Relaxed structures: P63/mmc Ti2GaN(0001) on Fm-3m Rh(111)

3 cells of Ti2GaN(0001) on 4 of Rh(111), with [01-10] along [10-1]; the film is strained by +3.5% and +3.5% in the plane and −1.9% along its normal. The learned potential PET-MAD placed the film on the substrate, for up to three pairs of terminations. DFT then relaxed up to 6 Å on each side of the interface, with the rest of the substrate held and the rest of the film rigid, and the same atoms of each slab alone.

The interface (6 Ga, 6 N, 24 Rh and 12 Ti atoms), relaxed in r2SCAN+rVV10:
48
Lattice="5.3662 0 0 -2.6831 4.6473 0 0 0 38.4" pbc="T T F"
Rh 1.344 0.774 7.279
Rh 4.027 0.774 7.279
Rh 0.002 3.098 7.279
Rh 2.685 3.098 7.279
Rh 0.001 1.547 9.418
Rh 2.684 1.547 9.418
Rh -1.341 3.871 9.418
Rh 1.342 3.871 9.418
Rh 0.006 0.005 11.581
Rh 2.689 0.005 11.581
Rh -1.336 2.328 11.581
Rh 1.347 2.328 11.581
Rh 1.34 0.774 13.772
Rh 4.024 0.778 13.77
Rh -0.003 3.101 13.775
Rh 2.676 3.098 13.771
Rh 0.036 1.538 15.942
Rh -1.351 3.836 15.943
Rh 1.328 3.889 15.939
Rh 2.686 1.543 15.952
Rh 2.598 0.009 18.174
Rh 4.053 2.246 18.18
Rh 1.376 2.374 18.189
Rh 2.672 4.634 18.216
Ti 0.853 1.498 20.297
Ti 3.536 3.094 20.294
Ti 0.903 4.606 20.294
N 2.659 1.515 21.432
N -0.028 3.065 21.44
N 2.659 4.617 21.513
Ti 4.441 1.526 22.561
Ti 1.758 3.055 22.563
Ti -0.909 4.615 22.559
Ga 0.87 1.517 24.681
Ga 3.553 3.066 24.681
Ga 0.87 4.615 24.681
Ti 4.443 1.515 26.789
Ti 1.76 3.064 26.789
Ti -0.923 4.613 26.789
N 2.656 1.515 27.9
N -0.027 3.064 27.9
N 2.656 4.613 27.9
Ti 0.869 1.513 29.014
Ti 3.552 3.062 29.014
Ti 0.869 4.611 29.014
Ga 4.456 1.51 31.14
Ga 1.773 3.059 31.14
Ga -0.911 4.608 31.14

The strained slab of P63/mmc Ti2GaN(0001) alone (6 Ga, 6 N and 12 Ti atoms), relaxed in r2SCAN+rVV10:
24
Lattice="5.3662 0 0 -2.6831 4.6473 0 0 0 24" pbc="T T F"
Ti 0.768 1.289 6.596
Ti 3.451 2.838 6.596
Ti 0.768 4.387 6.596
N 2.556 1.289 7.677
N -0.127 2.838 7.677
N 2.556 4.388 7.677
Ti 4.344 1.289 8.795
Ti 1.661 2.838 8.795
Ti -1.022 4.388 8.795
Ga 0.77 1.294 10.92
Ga 3.453 2.843 10.92
Ga 0.77 4.392 10.92
Ti 4.343 1.292 13.027
Ti 1.66 2.841 13.027
Ti -1.023 4.39 13.027
N 2.556 1.292 14.139
N -0.127 2.841 14.139
N 2.556 4.39 14.139
Ti 0.769 1.289 15.252
Ti 3.452 2.838 15.252
Ti 0.769 4.388 15.252
Ga 4.356 1.287 17.378
Ga 1.673 2.836 17.378
Ga -1.011 4.385 17.378
